Relaxed surfaces of Cs3PbCl7 (P4/mbm)

Miller indices refer to the conventional cell with roughly a = 10.5 Å, c = 7.5 Å. A slab's termination, or an adsorbate's site, needn't be the most stable one. Unless it was free, the lattice is the bulk crystal's, which may come from another functional.

A (001) slab (28 Cl, 12 Cs and 4 Pb atoms), relaxed in r2SCAN+rVV10 with the first 14 atoms held:
44
Lattice="10.0986 0 0 0 10.0986 0 0 0 31.0271" pbc="T T F"
Cl 6.296 1.247 13.681
Cl 1.247 3.803 13.681
Cl 8.852 6.296 13.681
Cl 3.803 8.852 13.681
Cl 0 0 15.514
Cs 3.273 1.776 15.514
Cs 8.322 3.273 15.514
Cl 5.049 5.049 15.514
Cs 1.776 6.825 15.514
Cs 6.825 8.322 15.514
Cl 6.296 1.247 17.346
Cl 1.247 3.803 17.346
Cl 8.852 6.296 17.346
Cl 3.803 8.852 17.346
Cs 8.229 3.488 8.415
Cs 6.454 8.087 8.385
Cl 5.475 5.076 8.512
Cl 6.435 1.102 9.947
Cl 1.215 3.758 10.03
Cl 8.996 6.462 9.957
Cl 3.664 8.928 10.051
Pb 5.026 0.018 11.817
Cl 8.287 3.367 11.847
Pb 0.042 5.094 11.815
Cl 3.327 1.836 11.882
Cs 4.922 5.048 11.925
Cl 1.801 6.849 11.944
Cl 6.774 8.294 11.867
Cs 0.111 0.014 12.197
Cs 5.161 5.035 18.83
Cs 9.971 0.001 19.102
Cl 8.376 3.213 19.145
Cl 6.85 8.299 19.083
Cl 3.238 1.682 19.18
Pb 10.075 5.031 19.211
Cl 1.725 6.853 19.16
Pb 5.091 10.054 19.212
Cl 6.264 1.291 20.997
Cl 8.713 6.22 20.976
Cl 1.386 3.948 21.08
Cl 3.946 8.686 21.07
Cl 0.426 10.072 22.515
Cs 3.18 1.562 22.612
Cs 1.405 7.061 22.642

A (100) slab (28 Cl, 12 Cs and 4 Pb atoms), relaxed in r2SCAN+rVV10 with the first 22 atoms held:
44
Lattice="7.3235 0 0 0 10.0986 0 0 0 35.0815" pbc="T T F"
Cl 0 8.322 13.239
Cs 3.662 8.322 13.24
Cl 1.83 1.247 13.769
Cl 5.494 1.247 13.769
Pb 0 0 15.016
Cs 0 5.049 15.016
Cl 3.662 5.049 15.016
Cl 1.83 8.852 16.263
Cl 5.494 8.852 16.263
Cl 0 1.777 16.793
Cs 3.662 1.776 16.792
Cl 0 6.826 18.289
Cs 3.662 6.825 18.289
Cl 1.83 3.803 18.819
Cl 5.494 3.803 18.819
Cs 0 0 20.065
Cl 3.662 0 20.065
Pb 0 5.049 20.065
Cl 1.83 6.296 21.312
Cl 5.494 6.296 21.312
Cl 0 3.272 21.842
Cs 3.662 3.273 21.842
Cl 0 7.234 8.128
Cs 3.662 7.253 8.305
Cl 1.828 4.052 8.454
Cl 5.495 4.052 8.454
Pb 0 5.206 9.724
Cs 0 0.082 10.345
Cl 3.662 10.066 10.265
Cl 1.805 6.396 11.091
Cl 5.519 6.396 11.091
Cl 0 3.396 11.533
Cs 3.662 3.321 11.597
Cl 0 8.446 23.548
Cs 3.662 8.371 23.484
Cl 1.805 1.347 23.991
Cl 5.519 1.347 23.991
Cs 0 5.131 24.737
Cl 3.662 5.016 24.817
Pb 0 0.157 25.358
Cl 1.828 9.101 26.627
Cl 5.495 9.101 26.627
Cs 3.662 2.203 26.777
Cl 0 2.184 26.953

A (110) slab (28 Cl, 12 Cs and 4 Pb atoms), relaxed in r2SCAN+rVV10 with the first 12 atoms held:
44
Lattice="7.3235 0 0 0 14.2815 0 0 0 30.6615" pbc="T T F"
Cl 1.83 10.711 13.524
Cl 5.494 10.711 13.524
Cl 0 3.57 14.273
Cs 3.662 3.57 14.272
Cs 0 0 15.331
Cl 3.662 0 15.331
Cs 0 7.141 15.331
Cl 3.662 7.141 15.331
Cl 0 10.711 16.388
Cs 3.662 10.711 16.389
Cl 1.83 3.57 17.138
Cl 5.494 3.57 17.138
Cl 3.662 0.231 8.676
Cs 0 14.126 8.77
Cs 3.662 3.437 9.23
Cl 0 3.516 9.163
Cl 1.796 10.885 9.955
Cl 5.528 10.885 9.955
Cl 1.817 1.829 11.724
Cl 5.506 1.829 11.724
Pb 0 3.595 11.734
Cl 1.853 5.326 11.711
Cl 5.471 5.326 11.711
Cl 0 8.221 11.746
Pb 0 10.721 11.722
Cs 3.662 8.283 11.921
Cs 3.662 13.228 11.892
Cl 0 13.244 12.005
Cs 3.662 1.143 18.741
Cl 0 6.103 18.657
Cs 3.662 6.087 18.77
Cl 0 1.08 18.915
Pb 0 3.58 18.94
Cl 1.817 8.97 18.938
Cl 5.506 8.97 18.938
Pb 0 10.735 18.927
Cl 1.853 12.466 18.95
Cl 5.471 12.466 18.95
Cl 1.796 3.744 20.707
Cl 5.528 3.744 20.707
Cs 3.662 10.578 21.431
Cl 0 10.656 21.499
Cs 0 6.985 21.892
Cl 3.662 7.372 21.985

A (102) slab (42 Cl, 18 Cs and 6 Pb atoms), relaxed in r2SCAN+rVV10 with the first 26 atoms held:
66
Lattice="10.0986 0 0 0 21.4839 0 0 0 26.1975" pbc="T T F"
Cs 8.322 6.822 11.122
Cl 8.322 17.563 11.123
Cs 3.273 5.414 11.633
Cl 3.272 16.157 11.632
Cl 8.852 10.288 11.814
Cl 8.852 21.029 11.812
Cl 0 3.745 12.238
Cs 0 14.487 12.238
Pb 5.049 14.487 12.238
Cl 1.247 7.944 12.664
Cl 1.247 18.685 12.662
Cs 6.825 2.075 12.844
Cl 6.826 12.816 12.844
Cs 1.776 0.668 13.354
Cl 1.777 11.41 13.354
Cl 6.296 5.541 13.536
Cl 6.296 16.282 13.533
Pb 0 9.74 13.959
Cs 5.049 9.74 13.959
Cl 5.049 20.482 13.959
Cl 3.803 3.197 14.386
Cl 3.803 13.938 14.383
Cl 8.322 8.069 14.565
Cs 8.322 18.812 14.565
Cl 3.272 6.663 15.075
Cs 3.273 17.405 15.075
Cl 9.51 8.369 8.283
Cl 0.7 6.478 8.446
Cl 8.913 19.926 8.389
Cl 1.992 4.526 8.522
Cs 2.723 14.622 8.464
Pb 4.739 2.641 8.647
Cl 6.335 0.621 8.9
Cl 0.161 12.732 9.219
Cl 1.33 17.473 9.157
Cs 9.571 2.062 9.349
Cs 7.003 11.483 9.445
Cl 6.516 4.195 9.783
Cs 1.971 9.931 9.96
Cl 6.197 14.99 10.02
Cl 1.866 20.92 10.006
Pb 0.02 19.215 10.44
Cl 5.176 8.721 10.701
Cs 5.165 19.371 10.793
Cl 3.757 2.102 10.977
Cl 3.848 12.599 10.952
Cl 8.806 0.641 15.22
Cl 8.898 11.628 15.246
Cs 0.116 4.856 15.405
Cl 0.127 15.506 15.497
Pb 5.069 5.011 15.758
Cl 6.916 3.306 16.191
Cl 1.148 9.237 16.178
Cs 7.02 14.296 16.237
Cl 1.467 20.031 16.415
Cs 4.522 0.681 16.849
Cs 1.954 12.743 16.752
Cl 6.379 6.754 17.04
Cl 5.211 11.494 16.978
Cl 1.286 2.122 17.297
Pb 9.788 0.102 17.551
Cs 7.772 9.604 17.733
Cl 7.041 19.701 17.675
Cl 3.863 4.301 17.808
Cl 5.749 17.748 17.751
Cl 4.461 15.857 17.915

A (111) slab (42 Cl, 18 Cs and 6 Pb atoms), relaxed in r2SCAN+rVV10 with the first 30 atoms held:
66
Lattice="12.4746 0 0 4.2995 11.7102 0 0 0 31.718" pbc="T T F"
Cl 13.913 5.359 12.545
Cs 4.088 2.854 13.303
Cs 7.675 6.649 13.303
Cl 4.152 7.253 13.319
Cs 12.475 8.709 13.303
Cl 8.322 10.164 13.286
Cs 4.799 10.768 13.303
Cl 6.737 0.349 14.06
Cl 10.258 0.657 14.582
Cl 8.24 3.548 14.582
Cs 11.763 3.857 15.101
Cl 6.171 8.662 15.844
Cl 1.938 1.353 15.859
Pb 8.175 1.353 15.859
Cl 5.526 5.148 15.859
Cl 14.479 5.753 15.874
Pb 4.088 7.208 15.859
Cl 10.325 7.208 15.859
Cl 15.124 9.268 15.859
Cs 8.887 10.559 16.617
Cl 6.092 2.049 17.136
Cl 12.41 10.867 17.136
Cl 9.614 2.357 17.658
Cs 3.376 3.648 18.415
Cl 12.327 4.252 18.432
Cs 8.175 5.707 18.415
Cl 4.023 7.163 18.399
Cs 12.975 7.767 18.415
Cs 16.562 11.562 18.415
Cl 6.737 9.057 19.173
Cl 8.163 10.615 8.184
Cs 5.061 2.206 8.671
Cl 10.978 3.297 8.921
Cs 0.216 0.175 9.04
Cl 2.06 3.681 9.32
Cl 12.551 6.639 9.49
Cs 3.527 6.87 10.116
Cl 9.601 8.054 10.634
Cl 6.129 9.044 10.622
Cl 10.665 11.451 10.648
Pb 12.451 4.441 10.652
Pb 8.431 10.211 10.696
Cl 2.915 0.728 10.968
Cl 6.056 4.319 10.969
Cl 14.807 10.247 10.968
Cs 8.892 1.873 11.543
Cl 12.451 2.204 11.936
Cl 10.416 5.054 12.036
Cl 3.806 0.494 19.739
Cl 10.278 9.443 19.762
Cs 7.276 1.075 20.257
Cl 5.989 4.257 20.489
Cl 10.613 6.124 20.772
Cl 10.215 2.592 20.938
Cl 1.282 2.25 21.03
Pb 12.195 4.201 21
Cl 14.141 5.895 21.135
Pb 8.137 10.05 21.062
Cl 14.351 10.159 21.19
Cs 4.857 7.172 21.637
Cl 8.233 7.855 22.298
Cl 5.969 10.547 22.311
Cs 11.919 8.411 22.751
Cl 9.611 11.125 22.83
Cs 11.582 0.679 23.254
Cl 12.037 4.265 23.534

A (201) slab (42 Cl, 18 Cs and 6 Pb atoms), relaxed in r2SCAN+rVV10 with the first 28 atoms held:
66
Lattice="10.0986 0 0 0 17.7909 0 0 0 28.851" pbc="T T F"
Cl 1.247 3.962 12.333
Cl 5.049 6.178 12.347
Cl 3.803 12.857 12.333
Cl 0 15.073 12.347
Cl 8.852 8.394 12.361
Cl 6.296 17.29 12.361
Cl 3.272 1.306 12.963
Cl 1.777 10.201 12.963
Cs 8.322 5.17 13.809
Cs 6.825 14.065 13.809
Cs 0 0.297 14.426
Pb 5.049 0.297 14.426
Cl 6.296 2.511 14.438
Cl 1.247 6.979 14.413
Pb 0 9.193 14.426
Cs 5.049 9.193 14.426
Cl 8.852 11.407 14.438
Cl 3.803 15.874 14.413
Cs 3.273 4.32 15.042
Cs 1.776 13.216 15.042
Cl 8.322 8.184 15.888
Cl 6.826 17.08 15.888
Cl 3.803 1.096 16.49
Cl 0 3.312 16.504
Cl 6.296 5.528 16.518
Cl 1.247 9.991 16.49
Cl 5.049 12.207 16.504
Cl 8.852 14.424 16.518
Cl 8.798 2.599 8.167
Cl 6.42 11.192 8.29
Cl 3.189 13.142 8.827
Cl 5.314 0.123 8.918
Cl 1.963 4.363 8.869
Cs 8.371 17.076 9.587
Cs 6.523 7.954 9.857
Cl 1.321 1.045 10.128
Pb 0.075 3.249 10.13
Cl 3.649 9.86 10.119
Pb 4.991 12.053 10.178
Cl 8.903 5.507 10.265
Cl 6.454 14.145 10.296
Cs 5.08 2.965 10.453
Cs 9.867 12.154 10.805
Cs 3.317 16.098 10.796
Cs 1.929 7.074 11.053
Cl 8.421 2.227 11.691
Cl 6.639 10.924 11.788
Cl 1.59 16.357 17.063
Cl 3.372 7.263 17.16
Cs 6.979 2.416 17.798
Cs 4.817 15.127 18.046
Cs 8.366 11.183 18.055
Cs 0.031 6.525 18.398
Cl 3.853 3.983 18.586
Cl 1.404 13.136 18.555
Pb 5.124 6.241 18.721
Cl 6.37 8.445 18.723
Pb 10.041 15.228 18.673
Cl 8.698 17.421 18.732
Cs 1.474 1.536 18.994
Cs 3.321 10.205 19.264
Cl 0.265 9.367 19.933
Cl 7.012 5.126 19.982
Cl 8.238 14.139 20.024
Cl 1.37 16.089 20.561
Cl 3.749 6.891 20.684

A (211) slab (42 Cl, 18 Cs and 6 Pb atoms), relaxed in r2SCAN+rVV10 with the first 30 atoms held:
66
Lattice="12.4746 0 0 3.8756 15.5748 0 0 0 28.6956" pbc="T T F"
Cl 10.824 0.58 12.034
Pb 3.876 5.753 12.141
Cl 10.113 5.753 12.141
Cs 12.051 13.541 12.141
Cl 9.402 10.926 12.248
Cl 1.871 0.461 12.628
Cl 5.959 4.374 12.605
Cl 2.437 3.807 12.817
Cs 3.164 9.955 13.387
Cl 12.115 9.39 13.601
Cl 3.728 13.304 13.577
Cs 8.675 2.837 13.957
Cl 6.025 0.222 14.063
Pb 12.263 0.222 14.063
Cs 7.963 8.01 14.063
Cs 7.251 13.183 14.169
Cl 12.198 2.716 14.549
Cl 3.811 6.63 14.525
Cs 12.763 6.064 14.739
Cl 13.489 12.213 15.309
Cl 9.967 11.645 15.522
Cl 14.055 15.559 15.498
Cl 6.525 5.094 15.878
Cs 3.876 2.479 15.985
Cl 5.813 10.267 15.985
Pb 12.051 10.267 15.985
Cl 5.102 15.439 16.092
Cl 14.134 8.888 16.449
Cl 10.047 4.974 16.472
Cl 10.612 8.32 16.662
Cl 6.568 11.787 8.112
Cl 10.243 11.699 8.861
Cs 4.144 9.378 9.048
Cl 1.829 1.407 9.118
Cl 8.069 8.869 9.574
Cl 4.025 5.079 9.696
Cs 7.686 5.324 9.872
Cs 4.464 14.077 10.019
Pb 8.086 11.389 10.097
Cs 11.534 8.842 10.394
Cl 8.25 2.162 10.513
Cl 14.229 11.198 10.489
Cs 12.195 3.369 10.683
Cl 8.047 13.837 10.746
Cs 4.78 1.607 10.83
Cl 1.845 7.192 11.515
Cl 5.939 11.127 11.526
Cl 5.441 7.706 11.633
Cs 11.177 14.54 16.973
Cl 8.125 2.166 17.364
Cl 1.847 4.664 17.392
Cs 3.626 12.345 17.374
Cl 7.824 14.031 17.808
Cs 4.222 6.961 17.913
Pb 7.94 4.662 17.978
Cs 11.839 2.527 18.114
Cl 12.036 11.245 18.345
Cl 7.687 7.17 18.442
Cs 8.38 10.438 18.372
Cl 2.705 1.526 19.158
Cl 5.785 4.134 19.17
Pb 6.369 14.706 19.774
Cl 3.884 14.966 19.759
Cl 9.404 4.336 19.954
Cl 5.912 12.219 20.05
Cl 7.643 14.827 21.82

A (101) slab (28 Cl, 12 Cs and 4 Pb atoms), relaxed in r2SCAN+rVV10 with the first 20 atoms held:
44
Lattice="10.0986 0 0 0 12.4746 0 0 0 29.2804" pbc="T T F"
Cl 6.826 2.861 12.197
Cs 8.322 9.099 12.197
Cl 1.777 1.65 13.075
Cs 3.273 7.887 13.076
Cl 3.803 4.364 13.367
Cl 1.247 10.603 13.37
Pb 0 0.212 14.119
Cs 5.049 0.212 14.119
Cl 0 6.449 14.119
Cl 8.852 2.295 14.868
Cl 6.296 8.534 14.87
Cs 6.825 5.011 15.161
Cl 8.322 11.248 15.162
Cs 1.776 3.799 16.04
Cl 3.272 10.037 16.04
Cl 1.247 0.277 16.332
Cl 3.803 6.516 16.334
Cl 5.049 2.362 17.083
Cs 0 8.599 17.083
Pb 5.049 8.599 17.083
Cl 9.914 1.554 8.88
Cl 6.36 4.383 8.998
Cl 10.081 9.225 9.07
Cs 6.754 0.774 9.313
Cl 1.368 7.827 9.683
Cl 3.091 5.794 10.181
Cs 2.019 11.95 10.207
Cl 3.756 2.338 10.333
Pb 5.056 4.353 11.12
Cs 10.086 4.02 11.19
Cl 5.164 10.739 11.351
Cl 8.91 0.092 11.888
Cl 6.289 6.429 11.907
Cl 8.836 4.39 17.734
Cl 6.361 10.692 17.798
Cs 8.172 1.111 18.067
Cl 6.875 7.16 18.084
Cs 3.568 12.395 18.88
Cl 1.44 6.116 19.136
Cl 3.808 8.731 19.268
Cs 4.626 4.793 19.46
Cl 1.18 2.314 19.552
Pb 9.691 4.374 20.202
Cl 7.255 2.947 20.714
